Relaxed structures from a DFT study of a Si dangling bond (backed by three O) near the interface of SiO2 on the polar faces of 4H-SiC

They can include metastable forms and reference structures, such as a clean host or a free molecule. Learned potentials proposed many of the starting structures, and made any amorphous part.

A reaction's end (C91FH8O63Si120, net moment 1 μB), relaxed in r2SCAN:
283
Lattice="11.0972 0 0 -0.4268 11.089 0 -0.8096 0.6209 25.9901" pbc="T T T"
C 4.061 4.635 0.5
C 4.931 1.635 0.642
C 3.168 7.625 0.621
C 7.959 1.041 0.73
C 0.971 5.301 0.722
C 6.158 6.864 0.693
C 8.276 9.027 0.697
C 10.85 0.112 0.757
C 1.885 2.382 0.753
C 10.012 3.051 0.778
C 7.032 3.89 0.772
C 9.182 6.066 0.81
C 0.182 8.289 0.796
C 5.302 9.816 0.777
C 2.316 10.56 0.751
Si 3.625 2.899 1.227
Si 2.753 5.853 1.163
Si 6.595 2.175 1.342
Si 5.738 5.131 1.286
Si 7.852 7.321 1.346
Si 4.877 8.084 1.324
Si 1.895 8.818 1.335
Si 7.032 10.321 1.263
Si 1.458 0.661 1.372
Si 0.604 3.579 1.376
Si 8.736 4.317 1.384
Si -0.226 6.585 1.429
Si 9.982 9.499 1.37
Si 4.032 11.043 1.355
Si 9.632 1.365 1.488
C 2.75 5.843 3.121
C 6.593 2.151 3.23
C 3.619 2.899 3.158
C 5.728 5.112 3.19
C 7.875 7.319 3.23
C 4.877 8.072 3.211
C 1.904 8.806 3.226
C 7.033 10.312 3.186
C 4.034 11.036 3.236
C 1.467 0.669 3.254
C 9.601 1.388 3.324
C 0.618 3.609 3.256
C 8.735 4.356 3.258
C -0.222 6.572 3.283
C 9.999 9.521 3.253
Si 5.309 3.388 3.837
Si 2.34 4.126 3.815
Si 7.437 5.595 3.849
Si 4.448 6.341 3.818
Si 1.496 7.072 3.846
Si 6.59 8.571 3.831
Si 6.17 0.429 3.855
Si 3.184 1.179 3.851
Si 0.209 1.896 3.914
Si 8.297 2.633 3.885
Si 10.444 4.844 3.886
Si 9.581 7.805 3.883
Si 3.606 9.307 3.859
Si 0.618 10.027 3.874
Si 8.725 10.751 3.892
C 5.312 3.382 5.74
C 2.342 4.126 5.73
C 7.441 5.597 5.743
C 4.453 6.344 5.725
C 1.492 7.074 5.744
C 6.589 8.566 5.733
C 6.169 0.418 5.75
C 3.183 1.174 5.756
C 0.2 1.898 5.791
C 8.296 2.633 5.767
C 10.442 4.851 5.767
C 9.584 7.808 5.767
C 3.606 9.305 5.756
C 0.621 10.031 5.771
C 8.723 10.756 5.775
Si 1.48 0.67 6.401
Si 9.578 1.397 6.384
Si 6.585 2.139 6.375
Si 3.612 2.894 6.383
Si 0.639 3.63 6.379
Si 8.727 4.362 6.371
Si 5.729 5.112 6.358
Si 2.762 5.845 6.379
Si -0.217 6.58 6.37
Si 7.864 7.329 6.361
Si 4.883 8.068 6.368
Si 1.907 8.799 6.387
Si 10.01 9.533 6.397
Si 7.014 10.279 6.393
Si 4.036 11.027 6.387
C 8.73 4.361 8.25
C 5.726 5.115 8.244
C -0.214 6.585 8.248
C 7.861 7.336 8.239
C 1.478 0.673 8.292
C 9.576 1.395 8.259
C 6.58 2.131 8.26
C 3.612 2.889 8.285
C 0.643 3.631 8.259
C 2.758 5.845 8.28
C 4.885 8.067 8.266
C 1.906 8.8 8.279
C 10.01 9.539 8.283
C 7.014 10.283 8.287
C 4.034 11.024 8.286
Si 6.992 3.862 8.84
Si 9.161 6.118 8.83
Si 7.873 0.921 8.917
Si 4.882 1.655 8.939
Si 1.909 2.405 8.926
Si 10.038 3.11 8.854
Si 4.033 4.612 8.919
Si 1.052 5.35 8.912
Si 6.163 6.835 8.89
Si 3.187 7.57 8.918
Si 0.197 8.305 8.904
Si 8.296 9.05 8.906
Si 5.308 9.788 8.922
Si 2.33 10.526 8.917
Si -0.665 11.27 8.911
C 10.049 3.1 10.717
C 6.983 3.853 10.693
C 9.16 6.124 10.681
C 7.876 0.927 10.83
C 1.906 2.413 10.834
C 4.036 4.614 10.828
C 1.05 5.347 10.825
C 6.164 6.834 10.79
C 3.191 7.572 10.826
C 0.192 8.3 10.797
C 8.294 9.05 10.803
C 5.308 9.788 10.829
C 2.325 10.528 10.808
C -0.669 11.278 10.804
C 4.879 1.655 10.87
Si 8.73 4.359 11.112
Si 1.47 0.679 11.417
Si 5.769 5.097 11.397
Si -0.26 6.566 11.405
Si 7.88 7.304 11.396
Si 1.895 8.804 11.427
Si 10.012 9.547 11.405
Si 7.019 10.284 11.447
Si 9.585 1.43 11.459
Si 6.604 2.169 11.456
Si 3.599 2.905 11.504
Si 0.602 3.626 11.463
Si 2.762 5.848 11.461
Si 4.899 8.065 11.469
Si 4.02 11.002 11.484
C 8.736 4.343 12.837
C 1.474 0.681 13.276
C 5.812 5.085 13.281
C -0.288 6.539 13.309
C 7.898 7.276 13.295
C 1.877 8.801 13.305
C 10.014 9.563 13.277
C 7.018 10.284 13.338
C 9.582 1.457 13.442
C 6.617 2.182 13.391
C 0.563 3.631 13.421
C 2.781 5.863 13.369
C 4.917 8.06 13.414
C 4.017 10.985 13.407
C 3.58 2.924 13.468
Si 7.634 5.443 13.811
Si 8.353 2.884 13.894
Si 10.193 4.798 13.864
Si 4.551 6.305 13.931
Si 1.418 7.077 13.907
Si 9.593 7.82 13.862
Si 0.616 10.05 13.899
Si 8.726 10.782 13.943
Si 6.166 0.434 13.97
Si 3.161 1.151 13.972
Si 0.224 1.878 14.005
Si 5.343 3.416 13.971
Si 6.659 8.531 13.974
Si 3.555 9.221 14.043
Si 2.247 4.198 14.051
C 8.715 4.412 15.162
H 1.257 7.149 15.354
O 9.534 7.953 15.494
O 0.671 10.218 15.547
O 6.048 0.449 15.586
O 2.958 1.034 15.606
O 5.491 3.626 15.609
O 4.786 6.173 15.564
O 6.983 8.567 15.609
O 8.729 10.526 15.577
O 0.428 1.665 15.668
O 2.008 4.479 15.673
O 3.333 8.948 15.665
Si 8.481 9.015 16.145
Si 1.532 0.551 16.236
H 8.696 4.452 16.248
Si 5.176 4.922 16.527
Si 6.223 0.742 17.15
H 10.391 1.749 17.097
Si 2.393 5.141 17.109
O 2.432 6.757 17.105
Si 3.076 8.251 17.123
O 7.436 1.794 17.323
O 3.881 4.597 17.44
O 6.287 5.283 17.649
O 8.749 8.963 17.714
O 4.882 1.421 17.774
O 4.535 8.172 17.808
O 6.106 10.39 17.838
O 1.224 11.511 17.838
O 10.005 1.528 17.957
O 2.087 9.112 18.072
O 1.487 4.584 18.329
Si 8.598 2.155 18.39
O 8.718 3.779 18.522
Si 5.583 9.073 18.634
O 8.946 6.486 18.707
Si 8.386 7.992 18.95
Si 1.474 10.329 18.95
O 6.772 8.059 19.055
Si 4.542 2.202 19.157
Si 5.905 5.018 19.242
O 2.985 2.607 19.262
O 5.493 3.47 19.404
Si 8.714 5.08 19.49
O 0.056 10.02 19.649
Si 1.872 3.703 19.65
O 8.148 1.457 19.781
O 4.872 9.606 19.962
O 7.232 5.222 20.148
O 0.521 2.992 20.192
O 2.499 10.667 20.18
O 4.937 1.186 20.338
O 9.041 8.593 20.284
O 9.81 4.873 20.647
H 4.436 6.476 20.66
Si 4.05 10.77 20.689
Si 10.088 9.698 20.822
O 2.437 4.649 20.868
Si 8.663 1.172 21.282
Si -0.511 3.604 21.3
O 9.251 10.995 21.311
F 4.101 6.993 21.368
O 9.517 2.483 21.727
O 1.038 6.699 21.744
O -0.232 9.033 22.077
O 7.346 0.934 22.214
Si 1.664 5.262 22.169
O 4.521 10.655 22.235
O 0.424 4.221 22.49
Si 0.194 7.64 22.754
Si 5.62 11.52 23.073
O 9.961 6.803 23.201
O 2.518 5.509 23.519
O 5.217 1.57 23.831
O 1.142 7.917 24.043
O 8.834 4.463 24.094
O 4.11 3.703 24.219
O 9.764 2.034 24.313
O 5.083 5.988 24.314
O 3.938 8.188 24.273
O 6.681 8.248 24.273
O 2.384 10.117 24.328
O 8.71 10.376 24.329
O 6.163 10.657 24.313
O -0.001 11.241 24.327
O 2.619 1.586 24.363
Si 9.589 5.881 24.468
Si 3.679 5.18 24.602
Si 4.072 2.208 24.747
Si 5.322 7.514 24.811
Si 2.442 8.561 24.759
Si 7.318 9.67 24.834
Si 1.498 11.321 24.898
Si 9.632 11.628 24.883
Si 8.797 3.125 25.041
O 7.444 2.144 25.321
O -0.095 5.667 25.282
O 8.546 6.766 25.351
H 0.994 3.015 25.648
H 6.254 4.499 25.668
H -0.647 8.863 25.691
H 4.459 10.447 25.674

A reaction's end (C91FH8O63Si120, net moment 1 μB), relaxed in r2SCAN:
283
Lattice="11.0972 0 0 -0.4268 11.089 0 -0.8096 0.6209 25.9901" pbc="T T T"
C 4.059 4.635 0.502
C 4.929 1.635 0.642
C 3.169 7.626 0.622
C 7.958 1.042 0.729
C 0.97 5.302 0.722
C 6.156 6.864 0.694
C 8.274 9.028 0.695
C 10.848 0.112 0.756
C 1.884 2.383 0.753
C 10.011 3.052 0.777
C 7.031 3.89 0.771
C 9.182 6.067 0.809
C 0.181 8.29 0.796
C 5.301 9.816 0.777
C 2.315 10.561 0.751
Si 3.623 2.899 1.229
Si 2.752 5.854 1.165
Si 6.594 2.175 1.341
Si 5.736 5.13 1.288
Si 7.852 7.322 1.346
Si 4.875 8.086 1.327
Si 1.894 8.819 1.336
Si 7.031 10.322 1.263
Si 1.457 0.662 1.372
Si 0.603 3.58 1.376
Si 8.736 4.318 1.383
Si -0.227 6.586 1.429
Si 9.981 9.5 1.37
Si 4.031 11.043 1.356
Si 9.631 1.365 1.487
C 2.749 5.844 3.121
C 6.592 2.152 3.229
C 3.618 2.899 3.158
C 5.727 5.112 3.19
C 7.874 7.32 3.229
C 4.876 8.073 3.211
C 1.903 8.806 3.226
C 7.032 10.312 3.185
C 4.032 11.037 3.236
C 1.466 0.669 3.253
C 9.6 1.389 3.323
C 0.617 3.61 3.256
C 8.734 4.357 3.257
C -0.223 6.573 3.283
C 9.998 9.522 3.253
Si 5.308 3.388 3.837
Si 2.339 4.127 3.816
Si 7.436 5.595 3.849
Si 4.447 6.342 3.819
Si 1.495 7.073 3.846
Si 6.59 8.572 3.831
Si 6.169 0.43 3.855
Si 3.183 1.179 3.851
Si 0.208 1.896 3.914
Si 8.296 2.633 3.884
Si 10.443 4.845 3.886
Si 9.58 7.805 3.883
Si 3.605 9.307 3.86
Si 0.617 10.027 3.874
Si 8.724 10.752 3.892
C 6.168 0.418 5.749
C 5.311 3.382 5.739
C 2.341 4.127 5.73
C 7.44 5.597 5.742
C 4.452 6.344 5.725
C 1.492 7.075 5.744
C 6.588 8.567 5.732
C 3.182 1.174 5.755
C 0.199 1.899 5.79
C 8.295 2.633 5.766
C 10.441 4.851 5.766
C 9.583 7.809 5.766
C 3.606 9.305 5.756
C 0.62 10.031 5.77
C 8.722 10.756 5.774
Si 1.48 0.67 6.4
Si 9.577 1.397 6.384
Si 6.584 2.139 6.375
Si 3.611 2.894 6.383
Si 0.638 3.63 6.379
Si 8.726 4.363 6.371
Si 5.728 5.113 6.359
Si 2.761 5.846 6.379
Si -0.218 6.58 6.37
Si 7.863 7.329 6.361
Si 4.883 8.069 6.369
Si 1.906 8.8 6.387
Si 10.009 9.533 6.396
Si 7.013 10.279 6.393
Si 4.035 11.028 6.387
C 8.729 4.361 8.249
C 5.725 5.115 8.244
C -0.214 6.585 8.247
C 7.861 7.336 8.238
C 1.478 0.674 8.291
C 9.575 1.395 8.257
C 6.58 2.131 8.259
C 3.612 2.889 8.284
C 0.643 3.632 8.258
C 2.758 5.845 8.279
C 4.885 8.068 8.265
C 1.905 8.801 8.279
C 10.01 9.539 8.282
C 7.013 10.283 8.286
C 4.033 11.024 8.286
Si 6.991 3.862 8.84
Si 9.161 6.118 8.83
Si 7.873 0.922 8.917
Si 4.881 1.656 8.94
Si 1.908 2.405 8.926
Si 10.037 3.111 8.853
Si 4.032 4.612 8.919
Si 1.051 5.35 8.912
Si 6.162 6.835 8.891
Si 3.187 7.57 8.918
Si 0.196 8.305 8.903
Si 8.295 9.05 8.905
Si 5.307 9.788 8.923
Si 2.33 10.527 8.917
Si -0.666 11.27 8.91
C 10.049 3.1 10.715
C 6.983 3.853 10.692
C 9.16 6.124 10.68
C 7.876 0.927 10.829
C 1.906 2.414 10.833
C 4.036 4.614 10.828
C 1.049 5.348 10.824
C 6.164 6.834 10.789
C 3.191 7.572 10.826
C 0.191 8.3 10.795
C 8.294 9.05 10.802
C 5.308 9.788 10.829
C 2.325 10.529 10.806
C -0.67 11.279 10.803
C 4.878 1.655 10.871
Si 8.73 4.359 11.111
Si 1.47 0.68 11.416
Si 5.769 5.097 11.396
Si -0.26 6.566 11.405
Si 7.88 7.304 11.397
Si 1.894 8.804 11.425
Si 10.012 9.547 11.404
Si 7.018 10.284 11.447
Si 9.585 1.43 11.458
Si 6.604 2.168 11.456
Si 3.599 2.906 11.505
Si 0.602 3.626 11.462
Si 2.762 5.848 11.462
Si 4.899 8.065 11.47
Si 4.02 11.002 11.484
C 8.736 4.344 12.836
C 1.475 0.682 13.274
C 5.813 5.085 13.279
C -0.287 6.539 13.309
C 7.898 7.276 13.295
C 1.875 8.801 13.3
C 10.014 9.564 13.274
C 7.018 10.284 13.338
C 9.582 1.458 13.438
C 6.618 2.18 13.39
C 0.562 3.63 13.417
C 2.78 5.864 13.37
C 4.917 8.059 13.416
C 4.017 10.985 13.408
C 3.58 2.926 13.471
Si 7.634 5.443 13.81
Si 8.353 2.884 13.893
Si 10.193 4.798 13.863
Si 4.551 6.303 13.932
Si 1.418 7.078 13.908
Si 9.594 7.82 13.86
Si 0.615 10.05 13.896
Si 8.727 10.784 13.94
Si 6.166 0.432 13.974
Si 3.162 1.151 13.971
Si 0.224 1.878 14.002
Si 5.347 3.416 13.97
Si 6.66 8.532 13.977
Si 3.552 9.22 14.04
Si 2.242 4.2 14.054
C 8.717 4.412 15.161
H 1.258 7.154 15.355
O 9.537 7.955 15.492
O 0.668 10.218 15.543
O 6.053 0.441 15.592
O 2.957 1.032 15.604
O 5.517 3.625 15.603
O 4.787 6.164 15.564
O 6.989 8.573 15.611
O 8.734 10.531 15.574
O 0.429 1.665 15.665
O 1.98 4.487 15.671
O 3.316 8.945 15.656
Si 8.488 9.02 16.143
Si 1.531 0.55 16.232
H 8.697 4.452 16.247
Si 5.172 4.91 16.526
H 10.396 1.755 17.096
Si 2.393 5.132 17.111
O 2.45 6.748 17.107
Si 3.08 8.247 17.119
Si 6.22 0.756 17.154
O 7.442 1.799 17.318
O 3.87 4.548 17.408
O 6.258 5.285 17.664
O 8.766 8.974 17.71
O 4.883 1.466 17.755
O 4.55 8.198 17.772
O 1.225 11.508 17.833
O 6.086 10.419 17.877
O 10.011 1.537 17.957
O 2.088 9.105 18.072
O 1.494 4.583 18.341
Si 8.602 2.161 18.386
O 8.718 3.785 18.519
Si 5.58 9.072 18.638
O 8.956 6.493 18.699
Si 8.396 8 18.942
Si 1.478 10.326 18.944
O 6.785 8.073 19.04
Si 4.544 2.215 19.156
Si 5.909 5.017 19.247
O 2.983 2.6 19.289
O 5.472 3.491 19.433
Si 8.713 5.089 19.483
O 0.061 10.022 19.649
Si 1.873 3.704 19.665
O 8.15 1.464 19.777
F 4.786 5.985 19.767
O 4.853 9.557 19.982
O 7.232 5.244 20.131
O 0.514 2.997 20.203
O 2.503 10.67 20.173
O 4.965 1.165 20.301
O 9.047 8.595 20.282
O 9.8 4.878 20.65
Si 4.056 10.763 20.676
Si 10.091 9.702 20.819
O 2.421 4.64 20.895
Si 8.66 1.173 21.279
Si -0.524 3.607 21.303
O 9.252 10.998 21.307
O 9.507 2.486 21.732
O 1.047 6.703 21.754
O -0.229 9.038 22.076
O 7.344 0.926 22.209
Si 1.644 5.253 22.183
O 4.514 10.664 22.227
H 6.515 3.795 22.5
O 0.398 4.226 22.507
Si 0.193 7.647 22.756
Si 5.617 11.521 23.069
O 9.962 6.808 23.201
O 2.523 5.517 23.517
O 5.213 1.567 23.834
O 1.14 7.923 24.046
O 8.837 4.466 24.095
O 4.104 3.703 24.22
O 9.764 2.035 24.313
O 5.078 5.991 24.309
O 3.936 8.185 24.265
O 6.677 8.247 24.274
O 2.388 10.12 24.33
O 8.707 10.378 24.327
O 6.158 10.653 24.307
O -0.003 11.238 24.327
O 2.615 1.588 24.363
Si 9.591 5.884 24.468
Si 3.676 5.179 24.606
Si 4.069 2.207 24.749
Si 5.32 7.514 24.816
Si 2.441 8.564 24.762
Si 7.315 9.671 24.832
Si 1.496 11.321 24.899
Si 9.63 11.628 24.882
Si 8.796 3.126 25.039
O 7.443 2.144 25.32
O -0.093 5.67 25.281
O 8.548 6.769 25.35
H 0.993 3.015 25.647
H 6.253 4.499 25.666
H -0.648 8.863 25.691
H 4.459 10.448 25.674

A reaction's end (C91FH8O63Si120, net moment 1 μB), relaxed in r2SCAN:
283
Lattice="11.0972 0 0 -0.4268 11.089 0 -0.8096 0.6209 25.9901" pbc="T T T"
C 4.056 4.633 0.498
C 4.93 1.633 0.638
C 3.17 7.621 0.62
C 7.957 1.041 0.729
C 0.966 5.301 0.72
C 6.153 6.863 0.696
C 8.274 9.025 0.696
C 2.315 10.559 0.749
C 10.848 0.111 0.755
C 1.882 2.381 0.75
C 10.009 3.051 0.777
C 7.029 3.89 0.77
C 9.177 6.065 0.813
C 0.18 8.287 0.794
C 5.3 9.815 0.775
Si 3.622 2.895 1.226
Si 2.748 5.849 1.164
Si 6.593 2.174 1.341
Si 5.733 5.126 1.288
Si 4.874 8.087 1.329
Si 1.892 8.818 1.335
Si 7.031 10.321 1.263
Si 1.456 0.66 1.371
Si 0.601 3.578 1.375
Si 8.734 4.316 1.386
Si -0.229 6.584 1.429
Si 7.852 7.321 1.35
Si 9.981 9.499 1.37
Si 4.031 11.043 1.354
Si 9.63 1.364 1.487
C 2.748 5.842 3.118
C 6.592 2.151 3.229
C 3.618 2.897 3.155
C 5.726 5.111 3.188
C 7.872 7.319 3.23
C 4.875 8.071 3.211
C 1.903 8.804 3.223
C 7.032 10.311 3.184
C 4.032 11.035 3.233
C 1.466 0.667 3.252
C 9.6 1.387 3.322
C 0.616 3.608 3.254
C 8.733 4.355 3.257
C -0.224 6.571 3.282
C 9.998 9.52 3.251
Si 5.307 3.386 3.837
Si 2.338 4.124 3.815
Si 4.446 6.34 3.818
Si 1.494 7.071 3.845
Si 6.589 8.571 3.832
Si 6.169 0.428 3.855
Si 3.182 1.178 3.85
Si 0.208 1.895 3.914
Si 8.296 2.631 3.885
Si 10.443 4.843 3.886
Si 7.436 5.593 3.85
Si 9.58 7.804 3.884
Si 3.604 9.307 3.859
Si 0.617 10.026 3.873
Si 8.724 10.75 3.892
C 6.169 0.417 5.748
C 5.312 3.381 5.738
C 2.342 4.125 5.728
C 7.441 5.596 5.741
C 4.452 6.343 5.723
C 1.492 7.073 5.742
C 6.588 8.566 5.732
C 3.183 1.173 5.753
C 0.2 1.897 5.788
C 8.296 2.631 5.765
C 10.442 4.849 5.765
C 9.583 7.807 5.766
C 3.606 9.304 5.754
C 0.621 10.029 5.768
C 8.723 10.755 5.773
Si 1.48 0.669 6.4
Si 9.578 1.396 6.384
Si 6.585 2.138 6.375
Si 3.612 2.893 6.383
Si 0.639 3.629 6.378
Si 8.727 4.361 6.37
Si 5.728 5.111 6.358
Si 2.761 5.844 6.379
Si -0.217 6.578 6.369
Si 7.864 7.328 6.361
Si 4.883 8.067 6.368
Si 1.906 8.798 6.386
Si 10.01 9.532 6.396
Si 7.014 10.278 6.393
Si 4.036 11.026 6.387
C 8.731 4.36 8.247
C 5.727 5.114 8.242
C -0.212 6.584 8.246
C 7.862 7.335 8.237
C 1.479 0.672 8.289
C 9.577 1.394 8.256
C 6.581 2.129 8.258
C 3.613 2.888 8.282
C 0.644 3.63 8.257
C 2.759 5.844 8.277
C 4.886 8.066 8.264
C 1.907 8.799 8.277
C 10.011 9.538 8.281
C 7.014 10.282 8.284
C 4.035 11.023 8.284
Si 6.993 3.861 8.839
Si 9.163 6.117 8.829
Si 7.874 0.92 8.916
Si 4.883 1.655 8.939
Si 1.91 2.404 8.925
Si 10.039 3.109 8.853
Si 4.034 4.611 8.918
Si 1.053 5.349 8.912
Si 6.164 6.834 8.89
Si 3.189 7.569 8.917
Si 0.198 8.304 8.903
Si 8.297 9.049 8.905
Si 5.309 9.787 8.922
Si 2.331 10.525 8.916
Si -0.664 11.269 8.91
C 10.052 3.099 10.714
C 6.986 3.852 10.69
C 9.163 6.123 10.678
C 7.879 0.926 10.827
C 1.908 2.413 10.832
C 4.038 4.613 10.826
C 1.052 5.346 10.822
C 6.167 6.833 10.787
C 3.193 7.571 10.824
C 0.194 8.299 10.794
C 8.296 9.049 10.8
C 5.31 9.787 10.827
C 2.327 10.527 10.805
C -0.667 11.278 10.802
C 4.881 1.654 10.867
Si 8.733 4.358 11.11
Si 1.473 0.679 11.415
Si 5.772 5.096 11.396
Si -0.257 6.565 11.404
Si 7.882 7.302 11.395
Si 1.897 8.803 11.426
Si 10.014 9.547 11.404
Si 7.021 10.283 11.447
Si 9.588 1.429 11.459
Si 6.607 2.168 11.454
Si 3.602 2.904 11.504
Si 0.605 3.625 11.463
Si 2.765 5.847 11.461
Si 4.902 8.064 11.469
Si 4.022 11.001 11.482
C 8.74 4.343 12.834
C 1.477 0.681 13.273
C 5.816 5.083 13.276
C -0.284 6.537 13.306
C 7.902 7.274 13.291
C 1.88 8.8 13.302
C 10.017 9.563 13.273
C 7.021 10.284 13.338
C 9.585 1.456 13.439
C 6.621 2.181 13.385
C 0.567 3.63 13.418
C 2.785 5.863 13.368
C 4.921 8.058 13.412
C 4.02 10.984 13.403
C 3.584 2.923 13.465
Si 7.637 5.442 13.809
Si 8.356 2.883 13.892
Si 10.196 4.797 13.863
Si 4.557 6.303 13.932
Si 1.422 7.076 13.907
Si 9.598 7.819 13.857
Si 0.619 10.049 13.896
Si 8.73 10.781 13.941
Si 6.167 0.435 13.969
Si 3.165 1.151 13.97
Si 0.227 1.878 14.003
Si 5.348 3.414 13.969
Si 6.664 8.53 13.974
Si 3.559 9.22 14.041
Si 2.25 4.198 14.052
C 8.719 4.411 15.16
H 1.261 7.15 15.354
O 9.542 7.952 15.487
O 0.674 10.219 15.542
O 6.036 0.467 15.582
O 2.961 1.034 15.603
O 5.504 3.621 15.602
O 4.801 6.168 15.562
O 6.994 8.563 15.606
O 8.735 10.524 15.575
O 0.431 1.665 15.664
O 2.006 4.482 15.671
O 3.34 8.948 15.66
Si 8.491 9.012 16.144
Si 1.535 0.551 16.233
H 8.698 4.451 16.246
Si 5.196 4.916 16.528
Si 6.237 0.739 17.148
H 10.397 1.744 17.107
Si 2.409 5.14 17.107
O 2.457 6.755 17.096
Si 3.087 8.254 17.123
O 7.443 1.801 17.31
O 3.892 4.58 17.423
O 6.304 5.275 17.645
O 8.778 8.953 17.708
O 4.9 1.384 17.815
O 4.543 8.2 17.81
O 6.159 10.378 17.795
O 1.224 11.512 17.833
O 10.004 1.513 17.96
O 2.08 9.108 18.057
O 1.504 4.591 18.331
Si 8.599 2.151 18.386
O 8.731 3.77 18.526
Si 5.618 9.084 18.616
O 8.964 6.471 18.702
Si 8.408 7.979 18.94
Si 1.487 10.329 18.941
O 6.795 8.057 19.037
Si 4.563 2.203 19.181
Si 5.886 5.04 19.25
O 3.003 2.615 19.266
O 5.523 3.466 19.393
Si 8.71 5.072 19.492
Si 1.888 3.707 19.651
O 0.074 10.025 19.655
O 8.141 1.444 19.773
O 4.952 9.667 19.944
O 7.233 5.227 20.145
O 2.528 10.675 20.148
O 0.533 2.994 20.185
O 9.065 8.575 20.277
O 4.928 1.209 20.393
O 9.805 4.86 20.655
Si 4.066 10.768 20.688
Si -0.998 9.69 20.816
O 2.437 4.65 20.88
Si 8.665 1.158 21.27
Si -0.509 3.588 21.291
O 9.246 10.976 21.303
O 9.527 2.461 21.718
O 0.986 6.659 21.746
F 3.3 8.23 21.668
O -0.226 9.033 22.081
O 7.356 0.931 22.217
Si 1.641 5.241 22.171
O 4.54 10.637 22.242
O 0.42 4.186 22.501
H 3.768 8.335 22.475
Si 0.184 7.634 22.75
Si 5.629 11.525 23.069
O 9.941 6.82 23.213
O 2.523 5.518 23.505
O 5.218 1.571 23.824
O 1.143 7.901 24.041
O 8.823 4.465 24.094
O 4.108 3.703 24.219
O 3.94 8.204 24.249
O 9.76 2.036 24.312
O 5.065 6.002 24.304
O 6.669 8.253 24.27
O 2.377 10.111 24.329
O 8.711 10.375 24.329
O 6.164 10.664 24.318
O -0.003 11.244 24.325
O 2.622 1.583 24.359
Si 9.576 5.884 24.468
Si 3.668 5.176 24.601
Si 4.075 2.206 24.743
Si 5.326 7.513 24.827
Si 2.423 8.56 24.768
Si 7.318 9.674 24.834
Si 1.495 11.322 24.896
Si 9.63 11.63 24.88
Si 8.792 3.126 25.039
O 7.439 2.145 25.32
O -0.106 5.668 25.281
O 8.529 6.763 25.354
H 0.991 3.014 25.645
H 6.252 4.496 25.665
H -0.651 8.861 25.688
H 4.459 10.447 25.673
